Relaxed point defects in K2HfTe3 (P21/m)

Each is one defect in a periodic cell, named by the atoms that it adds and removes. Nearby atoms may have rearranged, and its site needn't be the most stable one. Unless it was free, the lattice is the bulk crystal's, which may come from another functional.

One Te vacancy (Hf8K16Te23, charge +2), loosely relaxed in r2SCAN+rVV10:
47
Lattice="8.4836 -8.5357 0.1304 -8.4836 -8.5357 -0.1304 -7.3171 0 -11.4638" pbc="T T T"
Te -9.985 -11.774 -11.388
Te -9.982 -7.466 -11.399
Te -9.99 -3.153 -11.389
Te -1.22 -7.471 -11.071
K -6.83 -11.761 -9.841
K -6.868 -7.475 -9.78
K -6.833 -3.188 -9.842
K -6.681 -16.011 -9.727
Hf -10.919 -9.6 -9.585
Hf -10.92 -5.329 -9.584
Hf -2.471 -9.642 -9.36
Hf -2.47 -5.293 -9.375
Te -12.288 -7.464 -8.177
Te -3.895 -11.744 -8.083
Te -3.917 -7.464 -8.115
Te -3.895 -3.192 -8.092
Te -8.717 -9.641 -8.008
Te -8.716 -5.308 -8.009
Te -0.242 -9.597 -7.804
Te -0.249 -5.345 -7.809
K -5.755 -13.878 -6.073
K -5.834 -9.638 -6.003
K -5.833 -5.308 -6.002
K 2.728 -9.619 -5.949
K -9.958 -7.467 -5.627
K -1.566 -11.78 -5.469
K -1.726 -7.467 -5.542
K -1.573 -3.154 -5.471
Te -7.088 -7.468 -3.65
Te -7.098 -11.894 -3.645
Te 1.381 -11.577 -3.505
Te -3.51 -13.978 -3.377
Te -3.473 -9.638 -3.414
Te -3.472 -5.312 -3.413
Te 4.946 -9.5 -3.263
Hf -4.896 -7.478 -2.053
Hf -4.875 -11.749 -2.038
Hf 3.606 -11.74 -1.905
K -0.465 -13.829 -1.734
K -0.474 -1.109 -1.747
K -0.562 -9.595 -1.621
K -0.571 -5.329 -1.625
Hf 4.132 -7.47 -1.458
Te -5.85 -9.621 -0.254
Te 2.636 -13.869 -0.121
Te 2.646 -9.526 -0.126
Te 2.632 -5.422 -0.137

One Hf vacancy (Hf7K16Te24, charge -4), relaxed in r2SCAN+rVV10:
47
Lattice="8.4836 -8.5357 0.1304 -8.4836 -8.5357 -0.1304 -7.3171 0 -11.4638" pbc="T T T"
Te -9.92 -11.659 -11.355
Te -9.922 -3.263 -11.358
Te -9.955 -7.466 -11.337
Te -1.452 -7.467 -11.224
K -6.779 -7.479 -9.978
K -6.824 -16.005 -9.749
K -6.772 -11.759 -9.744
K -6.778 -3.18 -9.745
Hf -2.487 -9.578 -9.57
Hf -2.486 -5.347 -9.577
Hf -10.944 -9.586 -9.516
Hf -10.944 -5.336 -9.525
Te -3.956 -7.463 -8.17
Te -12.355 -7.459 -8.131
Te -3.817 -11.758 -7.995
Te -8.685 -5.384 -7.953
Te -3.824 -3.168 -7.993
Te -8.684 -9.555 -7.947
Te -0.27 -9.615 -7.911
Te -0.274 -5.323 -7.911
K -5.754 -9.594 -5.968
K -5.759 -5.357 -5.976
K -5.831 -13.892 -5.865
K 2.642 -9.579 -5.741
K -1.757 -7.463 -5.636
K -10.104 -7.464 -5.483
K -1.425 -11.59 -5.437
K -1.419 -3.344 -5.441
Te 0.955 -7.459 -3.864
Te -7.065 -11.644 -3.59
Te -7.13 -7.47 -3.582
Te -3.33 -13.628 -3.487
Te 1.411 -11.834 -3.47
Te -3.35 -1.315 -3.516
Te -3.466 -5.419 -3.35
Te -3.465 -9.537 -3.346
Hf -4.797 -11.825 -2.045
Hf -4.889 -7.477 -1.991
Hf 3.687 -11.663 -1.933
K -0.402 -9.554 -1.76
K -0.404 -5.376 -1.752
K -0.534 -13.864 -1.601
K -0.555 -1.069 -1.623
Te -5.83 -9.581 -0.17
Te 2.637 -9.75 -0.068
Te 2.627 -5.202 -0.056
Te 2.66 -13.899 -0.042

One Hf vacancy (Hf7K16Te24, charge -3, atomic moments summing to 0.6 μB), relaxed in r2SCAN+rVV10:
47
Lattice="8.4836 -8.5357 0.1304 -8.4836 -8.5357 -0.1304 -7.3171 0 -11.4638" pbc="T T T"
Te -9.925 -11.709 -11.362
Te -9.923 -3.215 -11.36
Te -9.98 -7.463 -11.339
Te -1.43 -7.464 -11.216
K -6.77 -7.474 -9.895
K -6.831 -16.007 -9.779
K -6.786 -11.78 -9.759
K -6.793 -3.161 -9.747
Hf -10.96 -9.616 -9.551
Hf -2.476 -5.377 -9.551
Hf -10.962 -5.303 -9.553
Hf -2.472 -9.543 -9.541
Te -12.349 -7.464 -8.188
Te -3.917 -7.462 -8.088
Te -3.829 -11.744 -8.014
Te -8.704 -9.576 -7.987
Te -8.709 -5.367 -7.978
Te -3.835 -3.184 -8.017
Te -0.263 -9.608 -7.852
Te -0.266 -5.327 -7.859
K -5.751 -13.925 -5.998
K -5.791 -9.653 -5.961
K -5.797 -5.292 -5.959
K 2.732 -9.549 -5.859
K -1.481 -11.657 -5.459
K -10.087 -7.47 -5.54
K -1.658 -7.469 -5.533
K -1.481 -3.28 -5.472
Te 1.183 -7.451 -3.661
Te -7.095 -11.882 -3.624
Te -7.125 -7.471 -3.634
Te -3.341 -13.701 -3.492
Te 1.385 -11.59 -3.49
Te -3.353 -1.25 -3.511
Te -3.483 -9.582 -3.357
Te -3.483 -5.374 -3.361
Hf -4.784 -11.91 -2.037
Hf -4.903 -7.477 -2.01
Hf 3.703 -11.584 -1.917
K -0.506 -13.83 -1.677
K -0.513 -1.102 -1.686
K -0.499 -9.526 -1.625
K -0.51 -5.389 -1.618
Te -5.844 -9.607 -0.224
Te 2.646 -13.874 -0.087
Te 2.628 -9.731 -0.03
Te 2.612 -5.227 -0.024

One interstitial Te atom (Hf8K16Te25, charge -2), loosely relaxed in r2SCAN+rVV10:
49
Lattice="8.4836 -8.5357 0.1304 -8.4836 -8.5357 -0.1304 -7.3171 0 -11.4638" pbc="T T T"
Te -9.978 -3.11 -11.443
Te -9.918 -11.721 -11.336
Te -1.471 -7.582 -11.312
Te -9.921 -7.464 -11.328
K -6.824 -16.109 -9.922
K -6.814 -3.122 -9.901
K -6.767 -11.842 -9.825
K -6.77 -7.378 -9.835
Hf -10.806 -5.257 -9.654
Hf -2.316 -5.413 -9.578
Hf -2.576 -9.611 -9.444
Hf -11.067 -9.588 -9.219
Te -3.95 -15.603 -8.322
Te -3.9 -3.6 -8.312
Te -3.87 -11.725 -8.059
Te -8.503 -9.6 -8.11
Te -3.862 -7.477 -8.088
Te -8.586 -5.207 -8.008
Te -0.328 -9.617 -7.928
Te -0.102 -5.486 -7.904
Te -3.46 -1.081 -6.36
K -5.767 -9.596 -6.002
K -5.75 -5.259 -5.96
K -5.755 -13.95 -5.945
K 1.984 -9.577 -5.661
K -9.796 -7.324 -5.696
K -1.284 -3.36 -5.599
K -1.594 -11.764 -5.469
K -1.588 -7.445 -5.494
Te -7.008 -11.743 -3.587
Te -7.017 -7.46 -3.583
Te -3.415 -13.937 -3.381
Te 1.273 -11.814 -3.387
Te -3.412 -9.603 -3.401
Te 1.284 -7.38 -3.371
Te -3.419 -5.288 -3.411
Te 5.01 -9.616 -3.005
Hf -4.768 -11.766 -1.998
Hf -4.78 -7.411 -1.993
Hf 3.585 -11.711 -1.897
Hf 3.575 -7.508 -1.835
K -0.407 -1.082 -1.705
K -0.523 -13.939 -1.576
K -0.541 -9.592 -1.58
K -0.535 -5.259 -1.586
Te -5.743 -9.615 -0.183
Te 2.691 -13.865 -0.127
Te 2.545 -9.619 -0.055
Te 2.68 -5.346 -0.119

One interstitial K atom (Hf8K17Te24, charge +1), relaxed in r2SCAN+rVV10:
49
Lattice="8.4836 -8.5357 0.1304 -8.4836 -8.5357 -0.1304 -7.3171 0 -11.4638" pbc="T T T"
Te -9.961 -11.729 -11.384
Te -9.952 -7.476 -11.391
Te -9.953 -3.196 -11.41
Te -1.466 -7.444 -11.26
K -6.817 -3.213 -10.07
K -6.838 -11.741 -9.854
K -6.785 -7.527 -9.85
K -6.785 -15.959 -9.846
Hf -10.913 -9.584 -9.579
Hf -10.967 -5.318 -9.64
Hf -2.48 -9.598 -9.515
Hf -2.431 -5.331 -9.445
Te -12.327 -7.413 -8.241
Te -3.893 -11.724 -8.137
Te -3.844 -7.506 -8.112
Te -8.727 -5.435 -8.069
Te -3.863 -3.19 -8.073
Te -8.717 -9.61 -7.981
Te -0.243 -9.514 -7.938
Te -0.229 -5.33 -7.855
K -6.898 -3.206 -6.78
K -5.832 -13.803 -6.006
K -5.833 -9.676 -6.005
K -5.497 -5.756 -5.851
K 2.999 -9.192 -5.724
K -9.967 -7.451 -5.593
K -1.721 -11.729 -5.514
K -1.483 -7.478 -5.466
K -1.516 -3.201 -5.458
Te -7.107 -11.733 -3.569
Te -7.095 -7.51 -3.571
Te 1.436 -11.734 -3.46
Te -3.457 -13.875 -3.43
Te -3.461 -9.611 -3.429
Te 1.393 -7.43 -3.443
Te -3.368 -5.359 -3.347
Te 5.123 -9.6 -3.215
Hf -4.858 -11.746 -2.042
Hf -4.849 -7.495 -2.02
Hf 3.683 -11.747 -1.91
Hf 3.64 -7.463 -1.894
K -0.515 -13.856 -1.689
K -0.516 -9.607 -1.688
K -0.473 -5.348 -1.61
K -0.473 -1.046 -1.605
Te -5.808 -9.599 -0.218
Te 2.648 -13.865 -0.133
Te 2.649 -9.621 -0.134
Te 2.681 -5.354 -0.089

One interstitial Hf atom (Hf9K16Te24, charge +4), relaxed in r2SCAN+rVV10:
49
Lattice="8.4836 -8.5357 0.1304 -8.4836 -8.5357 -0.1304 -7.3171 0 -11.4638" pbc="T T T"
Te -9.924 -11.735 -11.385
Te -9.91 -7.359 -11.43
Te -9.934 -3.192 -11.404
Te -1.42 -7.562 -11.29
K -6.775 -16.054 -9.891
K -6.505 -11.744 -9.871
Hf -11.219 -9.168 -9.853
K -6.782 -7.428 -9.9
K -6.886 -3.199 -9.771
Hf -2.754 -5.763 -9.715
Hf -10.874 -5.199 -9.548
Hf -2.391 -9.722 -9.419
Hf -9.729 -11.738 -8.699
Te -12.378 -7.364 -8.177
Te -3.866 -3.201 -8.087
Te -3.805 -11.731 -7.967
Te -8.76 -9.38 -7.966
Te -3.911 -7.573 -8.05
Te -8.691 -5.379 -7.966
Te -0.211 -9.562 -7.83
Te -0.277 -5.559 -7.839
K -5.744 -13.865 -5.938
K -5.746 -9.609 -5.938
K -5.83 -5.36 -5.948
K 2.651 -9.578 -5.817
K -10.049 -7.373 -5.483
K -1.464 -11.732 -5.42
K -1.559 -7.546 -5.352
K -1.57 -3.191 -5.117
Te -7.075 -11.734 -3.668
Te -7.1 -7.504 -3.61
Te 1.392 -11.732 -3.475
Te 1.386 -7.426 -3.474
Te -3.476 -5.352 -3.402
Te -3.426 -13.866 -3.33
Te -3.421 -9.612 -3.337
Te 5.001 -9.585 -3.269
Hf -4.871 -11.735 -2.165
Hf -4.889 -7.438 -2.078
Hf 3.582 -11.74 -1.913
Hf 3.595 -7.503 -1.934
K -0.427 -13.882 -1.659
K -0.428 -9.581 -1.657
K -0.52 -5.283 -1.722
K -0.518 -1.106 -1.72
Te -5.913 -9.661 -0.289
Te 2.56 -5.274 -0.16
Te 2.7 -13.895 -0.089
Te 2.694 -9.586 -0.086

One interstitial Hf atom (Hf9K16Te24, charge +3, atomic moments summing to 0.7 μB), loosely relaxed in r2SCAN+rVV10:
49
Lattice="8.4836 -8.5357 0.1304 -8.4836 -8.5357 -0.1304 -7.3171 0 -11.4638" pbc="T T T"
Te -9.901 -11.742 -11.415
Te -9.926 -7.385 -11.424
Te -9.947 -3.195 -11.391
Te -1.439 -7.548 -11.286
K -6.776 -16.049 -9.87
K -6.783 -7.43 -9.885
K -6.52 -11.743 -9.835
Hf -11.192 -9.25 -9.783
K -6.884 -3.198 -9.797
Hf -2.714 -5.691 -9.664
Hf -10.892 -5.254 -9.557
Hf -2.408 -9.685 -9.421
Hf -9.757 -11.723 -8.698
Te -12.383 -7.362 -8.155
Te -3.917 -3.196 -8.062
Te -3.792 -11.737 -7.982
Te -8.729 -9.405 -7.951
Te -3.908 -7.563 -8.043
Te -8.688 -5.357 -7.972
Te -0.208 -9.586 -7.835
Te -0.262 -5.527 -7.832
K -5.75 -13.865 -5.956
K -5.747 -9.61 -5.96
K -5.82 -5.368 -5.972
K 2.662 -9.565 -5.835
K -10.045 -7.381 -5.506
K -1.459 -11.734 -5.435
K -1.557 -7.538 -5.378
K -1.565 -3.185 -5.135
Te -7.075 -11.735 -3.668
Te -7.092 -7.497 -3.624
Te 1.388 -11.731 -3.483
Te 1.387 -7.43 -3.481
Te -3.428 -13.861 -3.351
Te -3.42 -9.615 -3.358
Te -3.477 -5.351 -3.415
Te 4.999 -9.584 -3.28
Hf -4.874 -11.731 -2.142
Hf -4.883 -7.446 -2.074
Hf 3.591 -11.741 -1.918
Hf 3.598 -7.494 -1.934
K -0.437 -13.898 -1.657
K -0.439 -9.571 -1.651
K -0.525 -5.3 -1.706
K -0.52 -1.09 -1.711
Te -5.901 -9.634 -0.286
Te 2.581 -5.295 -0.151
Te 2.682 -13.89 -0.093
Te 2.682 -9.59 -0.09

Te in place of one K atom (Hf8K15Te25, charge +1), loosely relaxed in r2SCAN+rVV10:
48
Lattice="8.4836 -8.5357 0.1304 -8.4836 -8.5357 -0.1304 -7.3171 0 -11.4638" pbc="T T T"
Te -9.933 -11.752 -11.436
Te -9.872 -7.464 -11.424
Te -9.925 -3.174 -11.429
Te -1.502 -7.47 -11.238
K -6.731 -11.83 -9.861
K -6.818 -7.47 -9.799
K -6.721 -3.107 -9.844
Hf -2.687 -9.609 -9.65
Hf -2.681 -5.324 -9.672
Hf -10.858 -9.583 -9.633
Hf -10.845 -5.334 -9.639
Te 1.202 -7.477 -8.366
Te -12.203 -7.456 -8.271
Te -3.787 -11.712 -8.071
Te -3.85 -7.461 -8.113
Te -3.77 -3.219 -8.061
Te -8.651 -9.7 -8.008
Te -8.645 -5.245 -8.002
Te -0.365 -9.721 -7.879
Te -0.348 -5.221 -7.886
K -5.699 -13.895 -5.981
K -5.766 -9.608 -6.024
K -5.766 -5.333 -6.021
K 2.788 -9.596 -5.851
K -9.934 -7.468 -5.639
K -1.479 -7.454 -5.456
K -1.497 -11.804 -5.339
K -1.497 -3.129 -5.344
Te -7.048 -7.465 -3.652
Te -7.049 -11.703 -3.629
Te 1.431 -11.764 -3.493
Te -3.42 -9.587 -3.459
Te 1.427 -7.469 -3.508
Te -3.427 -5.354 -3.455
Te -3.389 -13.886 -3.367
Te 5.096 -9.6 -3.237
Hf -4.819 -11.674 -2.077
Hf -4.859 -7.474 -2.052
Hf 3.654 -7.476 -1.95
Hf 3.662 -11.805 -1.939
K -0.503 -9.62 -1.722
K -0.506 -5.306 -1.729
K -0.409 -13.963 -1.554
K -0.407 -0.969 -1.553
Te -5.767 -9.576 -0.226
Te 2.571 -9.616 -0.178
Te 2.566 -5.324 -0.185
Te 2.717 -13.906 -0.093

Te in place of one K atom (Hf8K15Te25, charge +3), loosely relaxed in r2SCAN+rVV10:
48
Lattice="8.4836 -8.5357 0.1304 -8.4836 -8.5357 -0.1304 -7.3171 0 -11.4638" pbc="T T T"
Te -9.958 -11.699 -11.397
Te -9.946 -3.222 -11.397
Te -9.961 -7.465 -11.329
Te -1.353 -7.467 -11.189
K -6.703 -11.516 -9.86
K -6.705 -3.43 -9.847
K -6.832 -7.475 -9.682
Hf -10.955 -5.275 -9.654
Hf -10.956 -9.642 -9.644
Hf -2.574 -9.595 -9.571
Hf -2.568 -5.333 -9.573
Te -7.089 -16.013 -9.508
Te -12.594 -7.45 -8.31
Te 0.018 -9.601 -8.092
Te -3.76 -7.462 -8.051
Te 0.032 -5.339 -8.101
Te -3.757 -11.599 -8.022
Te -3.754 -3.327 -8.019
Te -8.839 -9.631 -7.908
Te -8.852 -5.333 -7.903
K -5.682 -13.753 -5.97
K -5.827 -9.558 -5.932
K -5.822 -5.385 -5.934
K 2.808 -9.712 -5.844
K -10.036 -7.477 -5.5
K -1.439 -7.456 -5.508
K -1.473 -11.674 -5.349
K -1.483 -3.26 -5.348
Te -7.086 -11.734 -3.566
Te 1.451 -7.466 -3.62
Te -7.113 -7.462 -3.548
Te -3.398 -13.836 -3.392
Te 1.409 -11.726 -3.447
Te -3.46 -9.571 -3.372
Te -3.453 -5.384 -3.367
Te 5.092 -9.646 -3.252
Hf 3.646 -7.474 -2.093
Hf -4.845 -11.708 -2.049
Hf -4.901 -7.477 -1.993
Hf 3.638 -11.782 -1.917
K -0.482 -9.532 -1.685
K -0.478 -5.398 -1.679
K -0.466 -13.855 -1.592
K -0.459 -1.063 -1.583
Te -5.874 -9.619 -0.161
Te 2.708 -9.509 -0.165
Te 2.713 -5.439 -0.158
Te 2.614 -13.858 -0.039

Te in place of one K atom (Hf8K15Te25, charge -1), relaxed in r2SCAN+rVV10:
48
Lattice="8.4836 -8.5357 0.1304 -8.4836 -8.5357 -0.1304 -7.3171 0 -11.4638" pbc="T T T"
Te -9.863 -7.498 -11.488
Te -9.938 -11.833 -11.422
Te -9.919 -3.144 -11.433
Te -1.545 -7.482 -11.199
K -6.82 -7.519 -9.909
K -6.808 -12.047 -9.764
K -6.816 -2.967 -9.804
Hf -10.829 -9.664 -9.697
Hf -10.83 -5.304 -9.672
Hf -2.634 -5.388 -9.506
Hf -2.511 -9.626 -9.421
Te -6.515 -15.367 -8.615
Te -12.125 -7.493 -8.312
Te -3.854 -11.843 -8.113
Te -3.991 -7.512 -8.083
Te -8.615 -5.326 -8.071
Te -3.854 -3.16 -8.105
Te -8.65 -9.663 -8.046
Te -0.412 -9.649 -7.792
Te -0.511 -5.369 -7.786
K -5.755 -5.303 -6.064
K -5.759 -9.672 -6.045
K 2.622 -9.452 -5.987
K -5.732 -13.801 -5.829
K -9.928 -7.453 -5.636
K -1.537 -11.841 -5.494
K -1.574 -7.523 -5.439
K -1.531 -3.118 -5.448
Te -7.015 -7.476 -3.695
Te -7.108 -11.654 -3.577
Te 1.414 -11.775 -3.54
Te -3.413 -9.665 -3.456
Te -3.405 -5.324 -3.494
Te 1.372 -7.474 -3.447
Te -3.401 -13.913 -3.33
Te 5.048 -9.569 -3.297
Hf -4.799 -7.469 -2.099
Hf 3.642 -11.76 -1.963
Hf -4.853 -11.717 -2.032
Hf 3.604 -7.507 -1.87
K -0.483 -9.7 -1.694
K -0.518 -5.286 -1.697
K -0.387 -14.013 -1.526
K -0.451 -0.907 -1.543
Te -5.758 -9.561 -0.257
Te 2.789 -13.902 -0.185
Te 2.605 -9.692 -0.118
Te 2.552 -5.309 -0.124

Te in place of one K atom (Hf8K15Te25, charge -3), loosely relaxed in r2SCAN+rVV10:
48
Lattice="8.4836 -8.5357 0.1304 -8.4836 -8.5357 -0.1304 -7.3171 0 -11.4638" pbc="T T T"
Te -9.788 -7.465 -11.453
Te -9.963 -11.809 -11.364
Te -9.954 -3.113 -11.361
Te -1.798 -7.465 -11.17
Te -6.83 -15.997 -9.948
K -6.776 -7.475 -9.896
K -6.81 -12.241 -9.838
K -6.816 -2.681 -9.822
Hf -10.812 -9.562 -9.614
Hf -10.812 -5.359 -9.613
Hf -2.64 -9.63 -9.373
Hf -2.645 -5.314 -9.38
Te -12.085 -7.462 -8.189
Te -3.914 -11.908 -8.066
Te -8.525 -9.714 -8.08
Te -8.52 -5.23 -8.085
Te -3.91 -3.024 -8.074
Te -4.045 -7.468 -7.995
Te -0.493 -5.403 -7.784
Te -0.527 -9.574 -7.741
K -5.922 -13.998 -6.076
K -5.728 -9.691 -6.022
K -5.737 -5.255 -6.026
K 2.569 -9.492 -5.934
K -9.817 -7.464 -5.657
K -1.537 -11.877 -5.478
K -1.535 -3.077 -5.495
K -1.646 -7.465 -5.402
Te -6.958 -7.469 -3.685
Te -7.104 -11.645 -3.602
Te 1.386 -11.826 -3.47
Te -3.346 -9.702 -3.49
Te -3.352 -5.247 -3.503
Te -3.459 -13.932 -3.374
Te 1.278 -7.467 -3.432
Te 5.033 -9.547 -3.247
Hf -4.67 -7.482 -2.163
Hf -4.866 -11.666 -1.989
Hf 3.631 -11.823 -1.868
Hf 3.57 -7.475 -1.879
K -0.503 -9.73 -1.654
K -0.509 -5.199 -1.657
K -0.445 -14.117 -1.424
K -0.451 -0.801 -1.414
Te -5.639 -9.46 -0.302
Te 2.865 -14.006 -0.176
Te 2.537 -9.721 -0.092
Te 2.527 -5.216 -0.084

Te in place of one Hf atom (Hf7K16Te25, charge -2), loosely relaxed in r2SCAN+rVV10:
48
Lattice="8.4836 -8.5357 0.1304 -8.4836 -8.5357 -0.1304 -7.3171 0 -11.4638" pbc="T T T"
Te -9.928 -11.699 -11.332
Te -4.77 -9.964 -11.324
Te -9.945 -7.463 -11.33
Te -1.528 -7.513 -11.284
Te -9.925 -3.267 -11.343
K -6.765 -7.487 -9.903
K -6.829 -15.993 -9.802
K -6.802 -3.205 -9.814
K -6.842 -11.853 -9.587
Hf -2.485 -5.398 -9.557
Hf -10.938 -9.598 -9.535
Hf -2.517 -9.641 -9.516
Hf -10.901 -5.34 -9.489
Te -12.36 -7.476 -8.139
Te -3.923 -7.488 -8.113
Te -3.865 -3.236 -8.078
Te -0.218 -9.542 -7.957
Te -3.77 -11.793 -7.919
Te -8.721 -9.553 -7.929
Te -8.651 -5.374 -7.937
Te -0.309 -5.39 -7.843
K -5.768 -9.602 -5.977
K -5.759 -5.36 -5.956
K -5.722 -13.908 -5.872
K 2.667 -9.69 -5.924
K -1.272 -11.446 -5.569
K -1.682 -7.438 -5.586
K -10.12 -7.378 -5.473
K -1.501 -3.227 -5.475
Te 1.072 -7.572 -3.779
Te -3.094 -13.239 -3.626
Te -7.059 -11.701 -3.621
Te -7.141 -7.459 -3.582
Te 1.389 -11.782 -3.448
Te -3.419 -9.399 -3.388
Te 4.945 -9.768 -3.308
Te -3.45 -5.337 -3.341
Te 3.413 -7.497 -2.27
Hf -4.723 -11.679 -2.135
Hf -4.913 -7.456 -1.993
Hf 3.523 -11.807 -1.767
K -0.459 -5.358 -1.701
K -0.519 -13.861 -1.586
K -0.47 -9.648 -1.614
K -0.542 -1.096 -1.645
Te -5.826 -9.575 -0.192
Te 2.671 -5.215 -0.181
Te 2.64 -13.94 0.02

Te in place of one Hf atom (Hf7K16Te25, charge -4), loosely relaxed in r2SCAN+rVV10:
48
Lattice="8.4836 -8.5357 0.1304 -8.4836 -8.5357 -0.1304 -7.3171 0 -11.4638" pbc="T T T"
Te -9.902 -11.651 -11.279
Te -9.95 -7.463 -11.306
Te -1.47 -7.468 -11.254
Te -9.892 -3.286 -11.299
K -6.814 -7.481 -9.995
K -6.825 -16.008 -9.76
K -6.765 -3.189 -9.661
K -6.757 -11.755 -9.648
Hf -2.499 -9.592 -9.595
Hf -2.509 -5.351 -9.59
Hf -10.932 -9.574 -9.466
Hf -10.925 -5.34 -9.464
Te -4.033 -7.472 -8.254
Te -12.367 -7.46 -8.106
Te -3.786 -11.745 -7.94
Te -0.27 -9.575 -7.921
Te -8.678 -9.532 -7.89
Te -8.681 -5.407 -7.881
Te -0.281 -5.372 -7.911
Te -3.797 -3.181 -7.945
K -5.827 -13.847 -5.901
K -5.746 -9.57 -5.939
K -5.758 -5.37 -5.949
K -1.982 -7.475 -5.784
K 2.703 -9.59 -5.73
K -1.315 -11.51 -5.452
K -1.332 -3.401 -5.46
K -10.211 -7.475 -5.388
Te 0.499 -7.522 -3.945
Te -7.005 -11.663 -3.586
Te 1.472 -11.812 -3.454
Te -7.139 -7.47 -3.542
Te -3.093 -13.385 -3.403
Te -3.434 -5.477 -3.353
Te -3.157 -1.554 -3.426
Te -3.435 -9.487 -3.322
Te 3.121 -7.362 -3.222
Hf -4.739 -11.727 -1.99
Hf -4.892 -7.46 -1.96
Hf 3.745 -11.771 -1.875
K -0.424 -5.291 -1.686
K -0.44 -9.681 -1.645
K -0.431 -13.841 -1.504
K -0.459 -1.1 -1.538
Te -5.809 -9.576 -0.118
Te 2.68 -13.907 0.025
Te 2.636 -9.819 -0.046
Te 2.625 -5.134 -0.028

Te in place of one Hf atom (Hf7K16Te25, charge -1, atomic moments summing to 0.6 μB), relaxed in r2SCAN+rVV10:
48
Lattice="8.4836 -8.5357 0.1304 -8.4836 -8.5357 -0.1304 -7.3171 0 -11.4638" pbc="T T T"
Te -9.936 -11.677 -11.352
Te -9.95 -7.459 -11.355
Te -9.948 -3.24 -11.366
Te -1.44 -7.473 -11.193
K -6.794 -16.017 -9.76
K -6.833 -11.762 -9.767
K -6.8 -7.474 -9.848
K -6.833 -3.189 -9.797
Hf -10.928 -9.575 -9.543
Hf -2.474 -9.617 -9.465
Hf -10.923 -5.338 -9.549
Hf -2.458 -5.32 -9.475
Te -3.863 -11.734 -8.06
Te -12.342 -7.459 -8.15
Te -3.887 -7.465 -8.101
Te -3.868 -3.2 -8.058
Te -8.704 -5.353 -7.954
Te -8.707 -9.577 -7.95
Te -0.247 -9.602 -7.867
Te -0.237 -5.344 -7.854
K -5.768 -13.827 -5.974
K -5.782 -9.582 -5.985
K -5.783 -5.357 -5.982
K 2.652 -9.676 -5.886
K -1.504 -11.681 -5.494
K -10.053 -7.451 -5.538
K -1.587 -7.456 -5.532
K -1.485 -3.246 -5.484
Te -7.089 -11.684 -3.616
Te -7.117 -7.467 -3.598
Te 1.299 -7.474 -3.64
Te 1.351 -11.799 -3.485
Te -3.383 -13.65 -3.427
Te 5 -9.778 -3.355
Te -3.419 -9.528 -3.426
Te -3.434 -5.384 -3.41
Hf -4.832 -11.643 -2.052
Hf -4.891 -7.475 -2.021
Te 3.578 -7.48 -1.971
Hf 3.582 -11.842 -1.897
K -0.489 -9.605 -1.683
K -0.481 -5.326 -1.694
K -0.546 -1.069 -1.662
K -0.509 -13.873 -1.602
Te -5.844 -9.571 -0.184
Te 2.623 -9.764 -0.074
Te 2.653 -5.224 -0.08
Te 2.636 -13.924 -0.039

Te in place of one Hf atom (Hf7K16Te25, charge -3, atomic moments summing to 0.6 μB), loosely relaxed in r2SCAN+rVV10:
48
Lattice="8.4836 -8.5357 0.1304 -8.4836 -8.5357 -0.1304 -7.3171 0 -11.4638" pbc="T T T"
Te -9.918 -11.668 -11.288
Te -9.951 -7.464 -11.308
Te -9.915 -3.268 -11.309
Te -1.464 -7.466 -11.235
K -6.794 -7.475 -9.941
K -6.829 -16.005 -9.751
K -6.771 -11.755 -9.683
K -6.779 -3.187 -9.69
Hf -2.489 -9.576 -9.569
Hf -2.493 -5.361 -9.56
Hf -10.928 -9.585 -9.477
Hf -10.925 -5.334 -9.476
Te -3.984 -7.472 -8.187
Te -12.356 -7.465 -8.116
Te -3.807 -11.747 -7.974
Te -3.816 -3.189 -7.98
Te -0.267 -9.579 -7.9
Te -8.68 -9.539 -7.902
Te -8.683 -5.398 -7.899
Te -0.27 -5.359 -7.888
K -5.763 -5.363 -5.95
K -5.826 -13.854 -5.946
K -5.755 -9.587 -5.939
K 2.703 -9.62 -5.795
K -1.868 -7.46 -5.697
K -1.365 -11.563 -5.484
K -1.374 -3.35 -5.483
K -10.163 -7.466 -5.432
Te 0.715 -7.521 -3.854
Te -7.046 -11.688 -3.578
Te -7.131 -7.471 -3.551
Te 1.425 -11.802 -3.454
Te -3.16 -13.409 -3.398
Te -3.242 -1.51 -3.448
Te -3.444 -9.51 -3.33
Te -3.445 -5.441 -3.346
Te 3.407 -7.382 -3.223
Hf -4.88 -7.466 -1.981
Hf -4.82 -11.714 -1.946
Hf 3.656 -11.763 -1.842
K -0.474 -9.668 -1.625
K -0.458 -5.306 -1.647
K -0.492 -1.086 -1.565
K -0.451 -13.86 -1.518
Te 2.624 -9.778 -0.056
Te -5.826 -9.565 -0.129
Te 2.669 -13.916 0.007
Te 2.625 -5.168 -0.042

K in place of one Te atom (Hf8K17Te23, charge +3), loosely relaxed in r2SCAN+rVV10:
48
Lattice="8.4836 -8.5357 0.1304 -8.4836 -8.5357 -0.1304 -7.3171 0 -11.4638" pbc="T T T"
Te -10.017 -11.838 -11.378
Te -10.024 -7.468 -11.405
Te -10.025 -3.084 -11.379
Te -1.067 -7.474 -11
K -6.847 -11.79 -9.844
K -6.904 -7.475 -9.778
K -6.846 -3.16 -9.839
K -6.608 -16.011 -9.689
Hf -10.935 -9.628 -9.597
Hf -10.937 -5.303 -9.6
Hf -2.442 -9.583 -9.334
Hf -2.443 -5.352 -9.348
Te -12.256 -7.466 -8.172
Te -3.885 -11.685 -8.131
Te -3.963 -7.467 -8.12
Te -3.879 -3.247 -8.125
Te -8.728 -9.669 -8.038
Te -8.73 -5.282 -8.041
Te -0.235 -9.566 -7.746
Te -0.242 -5.376 -7.749
K -5.65 -13.745 -6.255
K 2.827 -9.742 -6.112
K -5.887 -9.694 -5.983
K -5.882 -5.255 -5.987
K -9.931 -7.466 -5.664
K -1.581 -11.78 -5.474
K -1.879 -7.471 -5.543
K -1.581 -3.156 -5.472
Te -7.112 -12.121 -3.653
Te -7.093 -7.466 -3.687
Te 1.361 -11.355 -3.508
K 1.693 -7.438 -3.492
Te -3.514 -14.023 -3.384
Te -3.506 -9.672 -3.406
Te -3.505 -5.282 -3.408
Te 4.945 -9.452 -3.271
Hf -4.919 -7.478 -2.063
Hf -4.877 -11.787 -2.025
Hf 3.6 -11.703 -1.896
K -0.432 -13.78 -1.817
K -0.438 -1.16 -1.836
K -0.694 -9.702 -1.451
K -0.703 -5.219 -1.452
Hf 4.302 -7.472 -1.342
Te -5.873 -9.645 -0.281
Te 2.613 -13.846 -0.147
Te 2.659 -9.467 -0.139
Te 2.648 -5.484 -0.142
